Relaxed structures: Fm-3m CaS(100) on P42/m PdS(001)

5 cells of CaS(100) on 2 of PdS(001), with [031] along [110]; the film is strained by +1.5% and +1.5% in the plane and −0.3% along its normal. The learned potential PET-MAD placed the film on the substrate, for up to three pairs of terminations. DFT then relaxed up to 6 Å on each side of the interface, with the rest of the substrate held and the rest of the film rigid, and the same atoms of each slab alone.

The interface (35 Ca, 56 Pd and 91 S atoms), relaxed in r2SCAN+rVV10:
182
Lattice="6.4478 6.4478 0 -6.4478 6.4478 0 0 0 56" pbc="T T F"
Pd -2.421 5.807 7.478
Pd 3.247 3.256 7.838
Pd -3.042 3.174 7.893
S -0.838 4.191 7.9
S 2.305 5.372 8.067
S -4.455 5.189 8.195
Pd 0.211 6.353 8.229
S 4.331 7.507 8.167
Pd -0.005 0.051 8.296
S -1.879 7.766 8.348
S 1.319 1.99 8.454
S 1.331 8.425 8.459
S -1.201 10.928 8.453
Pd 0.001 3.245 9.893
Pd 3.51 4.945 10.037
Pd 0.03 9.654 9.976
Pd -3.1 4.891 10.073
Pd 3.013 7.947 10.069
Pd -3.446 8.016 10.093
S 1.186 2.03 11.518
S -1.254 4.435 11.466
S 1.229 8.422 11.544
S -1.199 10.885 11.537
Pd -0.014 6.425 11.676
Pd -6.44 6.451 11.7
S 1.987 5.209 11.814
S 4.48 7.674 11.85
S -4.461 5.212 11.861
S -1.981 7.683 11.853
Pd -1.661 3.022 13.34
Pd 1.661 3.426 13.34
Pd -3.224 6.448 13.34
Pd 3.224 6.448 13.34
Pd -1.661 9.47 13.34
Pd 1.661 9.874 13.34
S -4.464 5.201 14.855
S 1.984 5.201 14.855
S -1.984 7.695 14.855
S 4.464 7.695 14.855
Pd 0 0 14.994
Pd 0 6.448 14.994
S 1.247 1.984 15.133
S -1.247 4.464 15.133
S 1.247 8.431 15.133
S -1.247 10.912 15.133
Pd 0 3.224 16.648
Pd -3.022 4.787 16.648
Pd 3.426 4.787 16.648
Pd -3.426 8.108 16.648
Pd 3.022 8.108 16.648
Pd 0 9.672 16.648
S 1.247 1.984 18.163
S -1.247 4.464 18.163
S 1.247 8.431 18.163
S -1.247 10.912 18.163
Pd 0 0 18.302
Pd 0 6.448 18.302
S -4.464 5.201 18.441
S 1.984 5.201 18.441
S -1.984 7.695 18.441
S 4.464 7.695 18.441
Pd -1.661 3.022 19.956
Pd 1.661 3.426 19.956
Pd -3.224 6.448 19.956
Pd 3.224 6.448 19.956
Pd -1.661 9.47 19.956
Pd 1.661 9.874 19.956
S -4.464 5.201 21.471
S 1.984 5.201 21.471
S -1.984 7.695 21.471
S 4.464 7.695 21.471
Pd 0 0 21.609
Pd 0 6.448 21.609
S 1.247 1.984 21.748
S -1.247 4.464 21.748
S 1.247 8.431 21.748
S -1.247 10.912 21.748
Pd 0 3.224 23.263
Pd -3.022 4.787 23.263
Pd 3.426 4.787 23.263
Pd -3.426 8.108 23.263
Pd 3.022 8.108 23.263
Pd 0 9.672 23.263
S 1.253 1.982 24.75
S -1.251 4.471 24.776
S 1.247 8.422 24.783
S -1.24 10.9 24.794
Pd -6.436 6.443 24.937
Pd -0.013 6.456 24.891
S 1.982 5.244 25.009
S 4.474 7.709 25.036
S -4.459 5.175 25.09
S -2.004 7.675 25.096
Pd 1.653 3.473 26.469
Pd 3.226 6.458 26.539
Pd -1.694 3.048 26.571
Pd -3.216 6.388 26.639
Pd -1.603 9.451 26.604
Pd 1.654 9.841 26.609
S 4.466 7.683 28.034
Pd 0.009 12.841 28.046
S 1.21 1.966 28.132
S -4.502 5.109 28.147
S 2.004 5.205 28.108
S -1.99 7.684 28.141
Pd -0.002 6.413 28.256
S -1.302 10.961 28.341
S -1.33 4.453 28.403
S 1.195 8.487 28.501
Pd 0.387 3.437 29.629
Pd -3.524 8.776 29.554
Pd 3.003 7.735 29.794
Ca 0.179 10.441 30.729
Ca -1.355 6.754 31.438
S 4.867 6.886 31.365
Ca 2.571 5.296 31.539
S -3.928 5.473 31.612
S 1.382 7.944 31.577
S -2.432 9.334 31.572
Ca 1.099 1.364 31.663
Ca -2.536 3.112 31.705
S -0.015 4.272 31.77
S -1.308 6.74 34.346
S 1.228 1.569 34.393
S -2.593 2.871 34.436
Ca -3.941 5.434 34.399
S 2.56 5.414 34.384
Ca 5.084 6.686 34.358
Ca 1.262 8.047 34.383
Ca -2.555 9.304 34.392
S -0.038 10.604 34.361
Ca -0.014 4.174 34.481
Ca 1.259 1.57 37.216
Ca -2.61 2.86 37.216
S -0.03 4.149 37.216
S -3.899 5.439 37.216
Ca 2.549 5.439 37.216
Ca -1.32 6.729 37.216
S 5.128 6.729 37.216
S 1.259 8.018 37.216
S -2.61 9.308 37.216
Ca -0.03 10.597 37.216
S 1.259 1.57 40.049
S -2.61 2.86 40.049
Ca -0.03 4.149 40.049
Ca -3.899 5.439 40.049
S 2.549 5.439 40.049
S -1.32 6.729 40.049
Ca 5.128 6.729 40.049
Ca 1.259 8.018 40.049
Ca -2.61 9.308 40.049
S -0.03 10.597 40.049
Ca 1.259 1.57 42.883
Ca -2.61 2.86 42.883
S -0.03 4.149 42.883
S -3.899 5.439 42.883
Ca 2.549 5.439 42.883
Ca -1.32 6.729 42.883
S 5.128 6.729 42.883
S 1.259 8.018 42.883
S -2.61 9.308 42.883
Ca -0.03 10.597 42.883
S 1.258 1.571 45.693
S -2.61 2.861 45.693
Ca -0.028 4.15 45.728
Ca -3.897 5.44 45.728
S 2.548 5.44 45.693
S -1.321 6.729 45.693
Ca 5.13 6.729 45.728
Ca 1.262 8.019 45.728
Ca -2.607 9.309 45.728
S -0.031 10.598 45.693
Ca 1.261 1.569 48.47
Ca -2.608 2.859 48.47
Ca 2.551 5.438 48.47
Ca -1.318 6.727 48.47
Ca -0.029 10.596 48.47
S -0.028 4.149 48.552
S -3.897 5.439 48.552
S 5.13 6.728 48.552
S 1.261 8.018 48.552
S -2.608 9.308 48.552

The strained slab of Fm-3m CaS(100) alone (35 Ca and 35 S atoms), relaxed in r2SCAN+rVV10:
70
Lattice="6.4478 6.4478 0 -6.4478 6.4478 0 0 0 30.24" pbc="T T F"
S -0.015 4.146 6.616
S -3.883 5.435 6.616
S 5.144 6.725 6.616
S 1.275 8.015 6.616
S -2.594 9.305 6.616
Ca 1.274 1.566 6.71
Ca -2.594 2.856 6.71
Ca 2.564 5.434 6.71
Ca -1.304 6.724 6.71
Ca -0.015 10.594 6.71
Ca -0.015 4.146 9.45
Ca -3.883 5.436 9.45
Ca 5.144 6.726 9.45
Ca 1.275 8.015 9.45
Ca -2.594 9.304 9.45
S 1.275 1.567 9.472
S -2.594 2.857 9.472
S 2.564 5.436 9.472
S -1.304 6.726 9.472
S -0.015 10.594 9.472
Ca 1.275 1.568 12.287
Ca -2.594 2.857 12.287
S -0.015 4.147 12.287
S -3.883 5.437 12.287
Ca 2.564 5.437 12.287
Ca -1.304 6.726 12.287
S 5.144 6.726 12.287
S 1.275 8.016 12.287
S -2.594 9.305 12.287
Ca -0.015 10.595 12.287
S 1.275 1.568 15.121
S -2.594 2.857 15.121
Ca -0.015 4.147 15.121
Ca -3.883 5.437 15.121
S 2.564 5.437 15.121
S -1.304 6.726 15.121
Ca 5.144 6.726 15.121
Ca 1.275 8.016 15.121
Ca -2.594 9.305 15.121
S -0.015 10.595 15.121
Ca 1.275 1.568 17.955
Ca -2.594 2.857 17.955
S -0.015 4.147 17.955
S -3.883 5.437 17.955
Ca 2.564 5.437 17.955
Ca -1.304 6.726 17.955
S 5.144 6.726 17.955
S 1.275 8.016 17.955
S -2.594 9.305 17.955
Ca -0.015 10.595 17.955
S 1.274 1.569 20.765
S -2.595 2.858 20.765
Ca -0.012 4.148 20.8
Ca -3.881 5.437 20.8
S 2.564 5.437 20.765
S -1.305 6.727 20.765
Ca 5.146 6.727 20.8
Ca 1.277 8.017 20.8
Ca -2.592 9.306 20.8
S -0.016 10.595 20.765
Ca 1.277 1.567 23.541
Ca -2.592 2.856 23.541
Ca 2.566 5.435 23.541
Ca -1.303 6.725 23.541
Ca -0.013 10.594 23.541
S -0.013 4.147 23.624
S -3.881 5.436 23.624
S 5.146 6.726 23.624
S 1.277 8.016 23.624
S -2.592 9.305 23.624
